Relaxed structures from a DFT study of In in place of Al at the 180° domain wall on (10-10) in wurtzite AlN

They can include metastable forms and reference structures, such as a clean host or a free molecule. Learned potentials proposed many of the starting structures, and made any amorphous part.

The defect with the wall at one place (Al215InN216), relaxed in r2SCAN+rVV10:
432
Lattice="14.9181 0 0 0 12.4148 0 -0.0006 1.5534 24.2525" pbc="T T T"
N 2.71 2.242 0.94
Al 4.63 2.243 0.947
N 7.682 2.243 0.941
Al 9.602 2.243 0.947
N 12.655 2.243 0.944
N 2.711 5.347 0.942
Al 4.631 5.346 0.948
N 7.682 5.346 0.941
Al 9.602 5.346 0.948
N 12.654 5.347 0.946
N 2.711 8.449 0.942
Al 4.631 8.449 0.948
N 7.682 8.45 0.941
Al 9.602 8.45 0.948
N 12.654 8.449 0.946
N 2.71 11.554 0.94
Al 4.63 11.554 0.947
N 7.682 11.554 0.941
Al 9.602 11.554 0.947
N 12.655 11.553 0.944
Al 14.575 2.242 0.951
Al 14.574 5.348 0.956
Al 14.574 8.448 0.956
Al 14.575 11.554 0.951
N 0.241 0.691 1.817
Al 2.128 0.691 1.803
N 5.213 0.691 1.814
Al 7.1 0.691 1.803
N 10.185 0.691 1.814
Al 12.073 0.691 1.804
N 0.241 3.794 1.817
Al 2.128 3.794 1.803
N 5.213 3.794 1.814
Al 7.101 3.794 1.803
N 10.185 3.794 1.815
Al 12.072 3.794 1.805
N 0.241 6.898 1.821
Al 2.128 6.898 1.804
N 5.213 6.898 1.815
Al 7.101 6.898 1.804
N 10.184 6.898 1.816
Al 12.071 6.898 1.807
N 0.241 10.002 1.816
Al 2.128 10.002 1.803
N 5.213 10.002 1.814
Al 7.101 10.002 1.803
N 10.185 10.002 1.815
Al 12.072 10.002 1.805
N 2.72 0.691 3.602
Al 4.616 0.691 3.609
N 7.692 0.691 3.602
Al 9.588 0.691 3.61
N 12.665 0.691 3.603
Al 14.561 0.691 3.611
N 2.72 3.794 3.602
Al 4.616 3.794 3.61
N 7.692 3.794 3.602
Al 9.588 3.794 3.61
N 12.665 3.794 3.604
Al 14.561 3.794 3.611
N 2.72 6.898 3.603
Al 4.616 6.898 3.61
N 7.692 6.898 3.603
Al 9.588 6.898 3.611
N 12.664 6.898 3.605
Al 14.561 6.898 3.613
N 2.72 10.002 3.602
Al 4.616 10.002 3.609
N 7.692 10.002 3.602
Al 9.588 10.002 3.61
N 12.664 10.002 3.603
Al 14.561 10.002 3.611
N 0.233 2.242 4.498
Al 2.13 2.243 4.49
N 5.206 2.243 4.497
Al 7.102 2.243 4.49
N 10.178 2.243 4.498
Al 12.074 2.243 4.491
N 0.233 5.346 4.498
Al 2.13 5.346 4.49
N 5.206 5.346 4.498
Al 7.102 5.346 4.49
N 10.178 5.346 4.498
Al 12.074 5.346 4.491
N 0.233 8.451 4.497
Al 2.13 8.45 4.489
N 5.206 8.45 4.497
Al 7.102 8.45 4.49
N 10.178 8.45 4.497
Al 12.074 8.45 4.49
N 0.233 11.554 4.497
Al 2.13 11.554 4.489
N 5.206 11.554 4.497
Al 7.102 11.554 4.49
N 10.178 11.554 4.497
Al 12.074 11.554 4.491
N 2.727 2.243 6.285
Al 4.615 2.243 6.296
N 7.699 2.243 6.285
Al 9.586 2.243 6.297
N 12.672 2.243 6.286
Al 14.56 2.243 6.296
N 2.728 5.346 6.285
Al 4.615 5.346 6.296
N 7.699 5.346 6.285
Al 9.586 5.346 6.297
N 12.672 5.347 6.286
Al 14.56 5.347 6.296
N 2.728 8.45 6.283
Al 4.615 8.45 6.296
N 7.699 8.45 6.285
Al 9.586 8.45 6.296
N 12.672 8.45 6.285
Al 14.56 8.45 6.294
N 2.728 11.554 6.284
Al 4.615 11.554 6.296
N 7.699 11.554 6.285
Al 9.586 11.554 6.296
N 12.672 11.554 6.285
Al 14.56 11.554 6.296
Al 2.145 10.002 7.15
N 0.225 0.691 7.155
Al 2.144 0.691 7.151
N 5.196 0.691 7.159
Al 7.116 0.691 7.152
N 10.168 0.691 7.158
Al 12.088 0.691 7.152
N 0.225 3.795 7.155
Al 2.144 3.795 7.151
N 5.196 3.794 7.159
Al 7.116 3.795 7.153
N 10.168 3.795 7.158
Al 12.088 3.795 7.152
N 0.225 6.9 7.154
Al 2.145 6.899 7.15
N 5.196 6.899 7.158
Al 7.116 6.899 7.152
N 10.168 6.899 7.158
Al 12.088 6.899 7.151
N 0.225 10.001 7.154
N 5.196 10.002 7.158
Al 7.116 10.002 7.152
N 10.168 10.002 7.158
Al 12.088 10.002 7.151
Al 0.322 0.69 9.032
N 2.242 0.691 9.029
Al 5.295 0.691 9.036
N 7.215 0.691 9.031
Al 10.267 0.691 9.036
N 12.187 0.691 9.03
Al 0.322 3.796 9.032
N 2.242 3.796 9.029
Al 5.295 3.795 9.036
N 7.215 3.795 9.031
Al 10.267 3.795 9.036
N 12.187 3.795 9.03
Al 0.323 6.902 9.03
N 2.243 6.9 9.028
Al 5.295 6.899 9.036
N 7.215 6.899 9.03
Al 10.267 6.899 9.036
N 12.186 6.9 9.028
Al 0.323 9.999 9.03
N 2.243 10.001 9.028
Al 5.295 10.002 9.036
N 7.215 10.002 9.03
Al 10.267 10.002 9.036
N 12.186 10.001 9.028
Al 2.823 2.243 9.892
N 4.711 2.243 9.904
Al 7.797 2.243 9.893
N 9.684 2.243 9.903
Al 12.769 2.243 9.891
N 14.657 2.243 9.895
Al 2.825 5.348 9.89
N 4.713 5.348 9.903
Al 7.796 5.348 9.893
N 9.683 5.348 9.902
Al 12.768 5.349 9.889
N 14.656 5.352 9.892
Al 2.824 8.45 9.893
N 4.712 8.45 9.905
Al 7.796 8.45 9.894
N 9.684 8.45 9.904
Al 12.768 8.45 9.892
N 14.657 8.45 9.902
N 14.656 11.549 9.892
Al 2.825 11.553 9.89
N 4.712 11.553 9.903
Al 7.796 11.553 9.893
N 9.683 11.553 9.902
Al 12.768 11.552 9.889
Al 0.335 2.243 11.687
N 2.233 2.243 11.691
Al 5.311 2.243 11.697
N 7.205 2.243 11.691
Al 10.283 2.243 11.696
N 12.179 2.243 11.69
N 2.235 5.35 11.689
Al 5.311 5.349 11.696
N 7.205 5.349 11.691
Al 10.282 5.349 11.696
Al 0.339 5.357 11.68
N 12.176 5.352 11.686
Al 0.338 8.451 11.696
N 2.233 8.451 11.693
Al 5.31 8.451 11.699
N 7.205 8.451 11.692
Al 10.283 8.451 11.697
N 12.178 8.451 11.691
Al 0.339 11.544 11.68
N 12.176 11.55 11.686
N 2.235 11.552 11.689
Al 5.311 11.552 11.696
N 7.205 11.553 11.691
Al 10.282 11.552 11.696
Al 2.823 3.797 12.581
N 4.722 3.797 12.587
Al 7.794 3.796 12.582
N 9.689 3.796 12.582
Al 12.762 3.8 12.579
N 14.662 3.811 12.553
Al 2.82 6.899 12.587
N 4.719 6.899 12.589
Al 7.792 6.9 12.587
N 9.691 6.9 12.589
Al 12.765 6.9 12.585
N 14.665 6.9 12.586
Al 2.82 10.002 12.587
N 4.719 10.002 12.59
Al 7.792 10.002 12.587
N 9.691 10.002 12.589
Al 12.765 10.002 12.585
N 14.665 10.001 12.586
Al 2.823 13.104 12.581
N 4.722 13.104 12.587
Al 7.794 13.105 12.582
N 9.689 13.105 12.582
Al 12.762 13.101 12.579
N 14.662 13.09 12.553
Al 0.335 3.813 14.335
Al 0.335 13.088 14.335
N 2.236 3.793 14.378
Al 5.325 3.801 14.375
N 7.218 3.799 14.378
Al 10.269 3.802 14.377
N 12.159 3.809 14.369
Al 0.334 6.899 14.379
N 2.233 6.897 14.382
Al 5.308 6.9 14.382
N 7.204 6.901 14.38
Al 10.282 6.901 14.381
N 12.18 6.901 14.378
Al 0.334 10.002 14.379
N 2.233 10.005 14.382
Al 5.308 10.002 14.382
N 7.204 10 14.38
Al 10.282 10.001 14.381
N 12.18 10 14.378
N 2.236 13.108 14.378
Al 5.325 13.101 14.375
N 7.218 13.103 14.378
Al 10.269 13.099 14.377
N 12.159 13.092 14.369
N 14.597 2.243 15.083
Al 12.728 2.243 15.24
Al 2.875 2.243 15.251
N 4.76 2.243 15.259
Al 7.796 2.243 15.278
N 9.698 2.243 15.278
Al 2.825 5.345 15.279
N 4.725 5.346 15.28
Al 12.76 5.348 15.277
N 14.665 5.344 15.279
Al 7.796 5.352 15.275
N 9.688 5.352 15.275
Al 2.821 8.451 15.277
N 4.719 8.451 15.278
Al 7.794 8.451 15.277
N 9.691 8.451 15.278
Al 12.766 8.451 15.277
N 14.666 8.451 15.277
Al 7.796 11.55 15.275
N 9.688 11.549 15.275
Al 2.825 11.557 15.279
N 4.725 11.556 15.28
Al 12.76 11.554 15.277
N 14.665 11.557 15.279
In 0.332 2.244 17.07
N 2.444 2.244 17.07
Al 5.306 2.244 17.072
N 7.21 2.244 17.071
Al 10.288 2.244 17.072
N 12.203 2.244 17.071
N 2.236 5.346 17.073
Al 0.335 5.39 17.079
Al 5.325 5.355 17.071
N 7.218 5.351 17.069
Al 10.268 5.354 17.069
N 12.158 5.362 17.064
Al 0.338 8.451 17.07
N 2.236 8.451 17.069
Al 5.308 8.451 17.071
N 7.205 8.451 17.07
Al 10.279 8.451 17.072
N 12.174 8.451 17.068
Al 0.335 11.512 17.079
Al 5.325 11.546 17.071
Al 10.268 11.547 17.069
N 12.158 11.54 17.064
N 2.236 11.556 17.073
N 7.218 11.551 17.069
Al 2.875 3.817 17.98
N 4.76 3.811 17.978
Al 7.796 3.795 17.967
N 9.698 3.795 17.969
Al 12.729 3.827 17.987
Al 2.825 6.902 17.968
N 4.723 6.901 17.968
Al 7.796 6.903 17.969
N 9.689 6.903 17.972
Al 12.764 6.904 17.967
N 14.662 6.925 17.974
Al 2.825 10 17.968
N 4.723 10.001 17.968
Al 7.796 9.999 17.969
N 9.689 9.999 17.972
Al 12.764 9.998 17.967
N 14.662 9.977 17.974
Al 2.875 13.084 17.98
N 4.76 13.09 17.978
Al 7.796 13.107 17.967
N 9.698 13.107 17.969
Al 12.729 13.075 17.987
N 14.597 3.96 18.067
N 14.597 12.942 18.067
Al 0.333 3.825 19.803
N 2.236 3.798 19.76
Al 5.323 3.799 19.771
N 7.218 3.797 19.765
Al 10.267 3.797 19.772
N 12.159 3.799 19.78
Al 0.33 6.904 19.769
N 2.233 6.899 19.761
Al 5.307 6.9 19.764
N 7.205 6.901 19.762
Al 10.28 6.901 19.764
N 12.179 6.9 19.762
Al 0.33 9.998 19.769
N 2.233 10.003 19.761
Al 5.307 10.002 19.764
N 7.205 10.002 19.762
Al 10.28 10.002 19.764
N 12.179 10.002 19.762
Al 0.333 13.077 19.803
N 2.236 13.104 19.76
Al 5.323 13.103 19.771
N 7.218 13.105 19.765
Al 10.267 13.105 19.772
N 12.159 13.104 19.78
Al 2.828 2.244 20.649
N 4.725 2.244 20.656
Al 7.799 2.244 20.658
N 9.688 2.244 20.665
Al 12.763 2.244 20.655
N 14.664 2.244 20.658
N 4.722 5.349 20.661
Al 2.827 5.351 20.656
Al 7.798 5.351 20.655
N 9.69 5.353 20.662
Al 12.767 5.351 20.662
N 14.662 5.367 20.692
Al 2.823 8.451 20.653
N 4.718 8.451 20.658
Al 7.798 8.451 20.653
N 9.693 8.451 20.66
Al 12.771 8.451 20.655
N 14.665 8.451 20.668
N 9.69 11.55 20.662
N 14.662 11.535 20.692
Al 2.827 11.552 20.656
N 4.722 11.553 20.661
Al 7.798 11.551 20.655
Al 12.767 11.551 20.662
N 2.226 2.244 22.444
N 7.197 2.244 22.449
N 7.198 5.348 22.448
N 2.226 8.451 22.448
N 7.198 8.451 22.446
N 12.171 8.451 22.45
N 7.198 11.554 22.448
Al 0.337 2.244 22.461
Al 5.31 2.244 22.458
Al 10.284 2.244 22.461
N 12.172 2.244 22.452
N 2.228 5.349 22.45
Al 5.311 5.349 22.46
Al 10.282 5.349 22.461
Al 0.339 5.356 22.477
N 12.169 5.35 22.455
Al 0.338 8.451 22.465
Al 5.31 8.451 22.457
Al 10.283 8.451 22.459
Al 0.339 11.547 22.477
N 2.228 11.554 22.45
Al 5.311 11.554 22.46
Al 10.282 11.553 22.461
N 12.169 11.552 22.455
Al 2.809 3.795 23.315
N 4.729 3.796 23.321
Al 7.781 3.796 23.316
N 9.7 3.796 23.322
Al 12.754 3.797 23.318
N 14.676 3.796 23.326
Al 2.811 6.901 23.317
N 4.73 6.901 23.322
Al 7.781 6.9 23.316
N 9.7 6.901 23.323
Al 12.755 6.901 23.321
N 14.675 6.904 23.335
Al 2.811 10.002 23.317
N 4.73 10.002 23.322
Al 7.781 10.002 23.316
N 9.7 10.002 23.323
Al 12.755 10.001 23.321
N 14.675 9.998 23.335
Al 2.809 13.107 23.315
N 4.729 13.107 23.321
Al 7.781 13.107 23.316
N 9.7 13.107 23.322
Al 12.754 13.106 23.318
N 14.675 13.107 23.326

The defect with the wall at one place (Al215InN216), relaxed in r2SCAN+rVV10:
432
Lattice="14.9181 0 0 0 12.4148 0 -0.0006 1.5534 24.2525" pbc="T T T"
N 2.724 2.244 0.937
Al 4.643 2.243 0.944
N 7.696 2.243 0.939
Al 9.615 2.243 0.945
N 12.667 2.244 0.937
Al 14.587 2.246 0.939
N 2.724 5.345 0.937
Al 4.644 5.346 0.944
N 7.696 5.346 0.939
Al 9.615 5.346 0.945
N 12.667 5.345 0.937
Al 14.587 5.343 0.939
N 2.724 8.449 0.939
Al 4.643 8.45 0.945
N 7.696 8.45 0.94
Al 9.615 8.45 0.945
N 12.668 8.449 0.938
Al 14.588 8.448 0.941
N 2.724 11.554 0.939
Al 4.643 11.554 0.945
N 7.696 11.554 0.94
Al 9.615 11.554 0.945
N 12.668 11.554 0.938
Al 14.588 11.555 0.941
N 0.254 0.696 1.801
Al 2.142 0.693 1.798
N 5.227 0.692 1.811
Al 7.114 0.691 1.802
N 10.198 0.692 1.812
Al 12.085 0.692 1.799
N 0.253 3.794 1.811
Al 2.142 3.794 1.801
N 5.227 3.794 1.813
Al 7.114 3.794 1.803
N 10.198 3.794 1.814
Al 12.086 3.794 1.802
N 0.254 6.893 1.801
Al 2.142 6.896 1.798
N 5.227 6.897 1.811
Al 7.115 6.897 1.802
N 10.198 6.897 1.812
Al 12.085 6.897 1.799
N 0.254 10.002 1.803
Al 2.141 10.002 1.8
N 5.226 10.002 1.812
Al 7.114 10.002 1.802
N 10.199 10.002 1.813
Al 12.087 10.002 1.8
N 2.735 0.696 3.595
Al 4.628 0.693 3.605
N 7.705 0.693 3.6
Al 9.6 0.693 3.605
N 12.675 0.694 3.598
Al 14.571 0.701 3.589
N 2.732 3.795 3.599
Al 4.627 3.795 3.606
N 7.705 3.795 3.601
Al 9.6 3.795 3.608
N 12.677 3.795 3.601
Al 14.572 3.795 3.605
N 2.735 6.894 3.595
Al 4.628 6.896 3.605
N 7.705 6.896 3.6
Al 9.6 6.896 3.605
N 12.675 6.896 3.598
Al 14.571 6.888 3.589
N 2.732 10.002 3.599
Al 4.627 10.002 3.605
N 7.705 10.002 3.6
Al 9.599 10.002 3.606
N 12.678 10.002 3.6
Al 14.576 10.002 3.596
N 0.245 2.244 4.495
Al 2.145 2.244 4.494
N 5.219 2.244 4.497
Al 7.118 2.244 4.496
N 10.191 2.243 4.498
Al 12.09 2.243 4.496
N 0.245 5.345 4.495
Al 2.145 5.346 4.494
N 5.219 5.346 4.497
Al 7.118 5.346 4.496
N 10.191 5.346 4.498
Al 12.09 5.346 4.496
N 0.248 8.434 4.462
Al 2.148 8.445 4.487
N 5.221 8.449 4.491
Al 7.116 8.449 4.491
N 10.189 8.448 4.495
Al 12.088 8.448 4.49
N 0.248 11.569 4.461
Al 2.148 11.559 4.487
N 5.221 11.555 4.491
Al 7.116 11.555 4.491
N 10.189 11.556 4.495
Al 12.088 11.556 4.49
Al 14.575 8.432 6.243
Al 14.575 11.572 6.243
N 2.73 2.245 6.287
Al 4.628 2.245 6.29
N 7.706 2.245 6.289
Al 9.602 2.244 6.291
N 12.677 2.241 6.291
Al 14.576 2.243 6.288
N 2.731 5.344 6.287
Al 4.628 5.344 6.29
N 7.706 5.344 6.289
Al 9.602 5.346 6.291
N 12.677 5.349 6.291
Al 14.576 5.346 6.288
N 2.752 8.436 6.278
Al 4.642 8.443 6.286
N 7.692 8.447 6.287
Al 9.585 8.445 6.284
N 12.674 8.452 6.287
N 2.752 11.568 6.278
Al 4.642 11.561 6.286
N 7.692 11.558 6.287
Al 9.585 11.559 6.284
N 12.674 11.552 6.287
N 0.313 10.002 6.992
Al 2.182 10.002 7.148
N 0.245 0.688 7.188
Al 2.15 0.692 7.186
N 5.222 0.696 7.184
Al 7.114 0.696 7.184
N 10.185 0.69 7.188
Al 12.085 0.688 7.187
N 0.244 3.795 7.185
Al 2.144 3.795 7.186
N 5.219 3.795 7.187
Al 7.117 3.795 7.186
N 10.191 3.795 7.187
Al 12.089 3.795 7.185
N 0.245 6.901 7.188
Al 2.15 6.898 7.186
N 5.222 6.893 7.184
Al 7.114 6.893 7.184
N 10.185 6.9 7.188
Al 12.085 6.901 7.187
N 5.213 10.002 7.187
Al 7.114 10.002 7.187
N 10.15 10.002 7.168
Al 12.036 10.002 7.16
N 2.752 0.706 8.973
Al 4.642 0.698 8.978
N 7.692 0.695 8.978
Al 9.585 0.699 8.979
N 12.674 0.69 8.982
Al 14.575 0.734 8.988
N 2.736 3.795 8.977
Al 4.631 3.795 8.98
N 7.705 3.795 8.979
Al 9.602 3.795 8.98
N 12.674 3.795 8.978
Al 14.572 3.795 8.979
N 2.752 6.884 8.973
Al 4.642 6.891 8.978
N 7.692 6.894 8.978
Al 9.585 6.89 8.979
N 12.673 6.9 8.982
Al 14.575 6.856 8.988
N 2.707 10.002 8.979
Al 4.622 10.002 8.98
N 7.7 10.002 8.98
Al 9.604 10.002 8.98
N 12.467 10.002 8.979
In 14.579 10.002 8.979
Al 2.146 2.248 9.876
N 5.221 2.247 9.881
Al 7.114 2.247 9.878
N 10.187 2.244 9.877
Al 12.085 2.245 9.877
N 0.248 2.269 9.883
N 0.248 5.321 9.883
Al 2.146 5.341 9.876
N 5.221 5.343 9.881
Al 7.114 5.343 9.878
N 10.187 5.345 9.877
Al 12.085 5.344 9.877
Al 2.181 8.419 9.895
N 10.15 8.434 9.887
Al 12.035 8.428 9.889
N 5.212 8.451 9.878
Al 7.114 8.451 9.876
Al 2.181 11.585 9.895
N 5.212 11.554 9.878
Al 7.114 11.553 9.876
N 10.149 11.57 9.887
Al 12.035 11.576 9.889
N 0.313 8.286 9.975
N 0.313 11.719 9.975
N 2.731 2.244 11.671
Al 4.63 2.244 11.673
N 7.705 2.244 11.67
Al 9.603 2.244 11.672
N 12.677 2.243 11.669
Al 14.58 2.248 11.678
N 2.731 5.346 11.671
Al 4.63 5.346 11.673
N 7.705 5.346 11.67
Al 9.603 5.346 11.672
N 12.677 5.347 11.67
Al 14.58 5.342 11.678
N 2.751 8.447 11.689
Al 4.643 8.449 11.681
N 7.692 8.449 11.674
Al 9.586 8.447 11.68
N 12.674 8.448 11.668
Al 14.577 8.421 11.711
N 2.751 11.557 11.689
Al 4.643 11.556 11.681
N 7.692 11.556 11.674
Al 9.586 11.558 11.68
N 12.674 11.557 11.668
Al 14.577 11.584 11.711
N 0.245 3.795 12.577
Al 2.139 3.795 12.564
N 5.217 3.795 12.569
Al 7.112 3.795 12.562
N 10.192 3.795 12.567
Al 12.087 3.795 12.562
N 0.247 6.879 12.601
Al 2.143 6.895 12.571
N 5.22 6.893 12.571
Al 7.111 6.895 12.564
N 10.188 6.897 12.569
Al 12.083 6.896 12.565
N 0.245 10.002 12.567
Al 2.147 10.002 12.563
N 5.222 10.002 12.574
Al 7.111 10.002 12.567
N 10.184 10.002 12.565
Al 12.082 10.002 12.558
N 0.247 13.126 12.6
Al 2.143 13.11 12.571
N 5.22 13.111 12.571
Al 7.111 13.11 12.564
N 10.188 13.107 12.569
Al 12.083 13.109 12.565
N 2.738 3.795 14.359
Al 4.627 3.795 14.368
N 7.712 3.795 14.355
Al 9.599 3.795 14.366
N 12.684 3.795 14.356
Al 14.572 3.795 14.373
N 2.741 6.896 14.364
Al 4.628 6.897 14.37
N 7.712 6.898 14.357
Al 9.599 6.898 14.369
N 12.682 6.898 14.359
Al 14.57 6.891 14.385
N 2.738 10.003 14.361
Al 4.626 10.003 14.37
N 7.713 10.003 14.358
Al 9.6 10.003 14.367
N 12.684 10.003 14.352
Al 14.573 10.003 14.37
N 2.741 13.109 14.364
Al 4.628 13.108 14.37
N 7.712 13.107 14.357
Al 9.599 13.107 14.369
N 12.682 13.108 14.359
Al 14.571 13.114 14.385
N 0.235 2.248 15.244
Al 2.155 2.245 15.23
N 5.21 2.245 15.232
Al 7.129 2.244 15.225
N 10.18 2.244 15.231
Al 12.099 2.245 15.226
N 0.235 5.342 15.244
Al 2.155 5.345 15.23
N 5.21 5.346 15.232
Al 7.129 5.346 15.225
N 10.18 5.346 15.231
Al 12.099 5.346 15.226
Al 2.155 8.45 15.227
N 0.234 8.451 15.235
N 5.209 8.45 15.231
Al 7.129 8.45 15.224
N 10.181 8.451 15.23
Al 12.1 8.451 15.224
N 0.234 11.555 15.235
Al 2.155 11.555 15.227
N 5.209 11.555 15.231
Al 7.129 11.555 15.225
N 10.181 11.554 15.23
Al 12.101 11.554 15.224
Al 0.336 2.245 17.117
N 2.256 2.244 17.108
Al 5.308 2.244 17.109
N 7.228 2.244 17.103
Al 10.279 2.244 17.11
N 12.199 2.244 17.103
Al 0.337 5.345 17.117
N 2.256 5.346 17.108
Al 5.308 5.347 17.109
N 7.228 5.347 17.103
Al 10.279 5.347 17.109
N 12.199 5.347 17.103
Al 0.335 8.451 17.112
N 2.255 8.451 17.105
Al 5.308 8.451 17.109
N 7.228 8.451 17.102
Al 10.28 8.451 17.108
N 12.2 8.451 17.101
Al 0.335 11.554 17.112
N 2.255 11.555 17.105
Al 5.308 11.555 17.109
N 7.228 11.555 17.102
Al 10.28 11.555 17.108
N 12.2 11.555 17.102
Al 2.839 3.795 17.968
N 4.726 3.795 17.977
Al 7.809 3.795 17.965
N 9.697 3.795 17.977
Al 12.782 3.795 17.966
N 14.669 3.795 17.983
Al 2.838 6.899 17.966
N 4.725 6.899 17.976
Al 7.81 6.899 17.964
N 9.697 6.899 17.975
Al 12.782 6.899 17.964
N 14.669 6.899 17.978
Al 2.837 10.003 17.965
N 4.725 10.003 17.976
Al 7.81 10.003 17.964
N 9.697 10.003 17.975
Al 12.782 10.003 17.964
N 14.669 10.003 17.978
Al 2.838 13.106 17.966
N 4.725 13.106 17.976
Al 7.81 13.106 17.965
N 9.697 13.106 17.976
Al 12.782 13.107 17.965
N 14.669 13.106 17.978
Al 0.349 3.795 19.774
N 2.246 3.795 19.766
Al 5.322 3.796 19.772
N 7.218 3.795 19.764
Al 10.294 3.796 19.771
N 12.19 3.796 19.764
Al 0.349 6.9 19.772
N 2.246 6.9 19.765
Al 5.322 6.899 19.771
N 7.218 6.899 19.763
Al 10.294 6.9 19.771
N 12.19 6.9 19.763
Al 0.349 10.003 19.772
N 2.245 10.003 19.764
Al 5.322 10.003 19.771
N 7.218 10.003 19.763
Al 10.294 10.003 19.771
N 12.19 10.003 19.763
Al 0.349 13.106 19.773
N 2.245 13.107 19.765
Al 5.322 13.107 19.771
N 7.218 13.107 19.764
Al 10.294 13.107 19.771
N 12.19 13.107 19.763
Al 2.836 2.244 20.653
N 4.732 2.244 20.659
Al 7.808 2.244 20.652
N 9.704 2.244 20.659
Al 12.78 2.244 20.651
N 14.677 2.243 20.66
Al 2.836 5.348 20.652
N 4.732 5.348 20.659
Al 7.808 5.348 20.651
N 9.704 5.348 20.658
Al 12.78 5.348 20.651
N 14.677 5.348 20.658
Al 2.836 8.451 20.652
N 4.732 8.451 20.659
Al 7.808 8.451 20.651
N 9.704 8.451 20.659
Al 12.78 8.451 20.651
N 14.677 8.451 20.659
Al 2.836 11.555 20.652
N 4.732 11.555 20.659
Al 7.808 11.555 20.651
N 9.704 11.555 20.659
Al 12.78 11.555 20.651
N 14.677 11.555 20.659
N 2.238 2.244 22.448
N 7.211 2.244 22.447
N 12.182 2.244 22.446
N 2.238 5.348 22.446
N 7.211 5.348 22.446
N 12.182 5.348 22.445
N 2.238 8.451 22.447
N 7.211 8.451 22.447
N 12.182 8.451 22.446
N 2.238 11.555 22.447
N 7.211 11.555 22.447
N 12.183 11.555 22.446
Al 0.35 2.244 22.458
Al 5.324 2.244 22.458
Al 10.295 2.244 22.458
Al 0.35 5.348 22.456
Al 5.324 5.348 22.457
Al 10.295 5.348 22.457
Al 0.35 8.451 22.457
Al 5.324 8.451 22.458
Al 10.295 8.451 22.458
Al 0.35 11.555 22.457
Al 5.324 11.555 22.458
Al 10.295 11.555 22.458
Al 2.822 3.796 23.313
N 4.742 3.796 23.319
Al 7.794 3.796 23.314
N 9.714 3.796 23.32
Al 12.764 3.796 23.311
N 14.684 3.797 23.316
Al 2.822 6.899 23.313
N 4.742 6.899 23.319
Al 7.794 6.899 23.314
N 9.713 6.899 23.32
Al 12.764 6.899 23.311
N 14.684 6.898 23.316
Al 2.821 10.003 23.314
N 4.741 10.003 23.32
Al 7.794 10.003 23.314
N 9.714 10.003 23.32
Al 12.766 10.003 23.312
N 14.685 10.003 23.317
Al 2.822 13.107 23.314
N 4.742 13.107 23.32
Al 7.794 13.107 23.314
N 9.714 13.107 23.32
Al 12.765 13.107 23.312
N 14.685 13.107 23.317
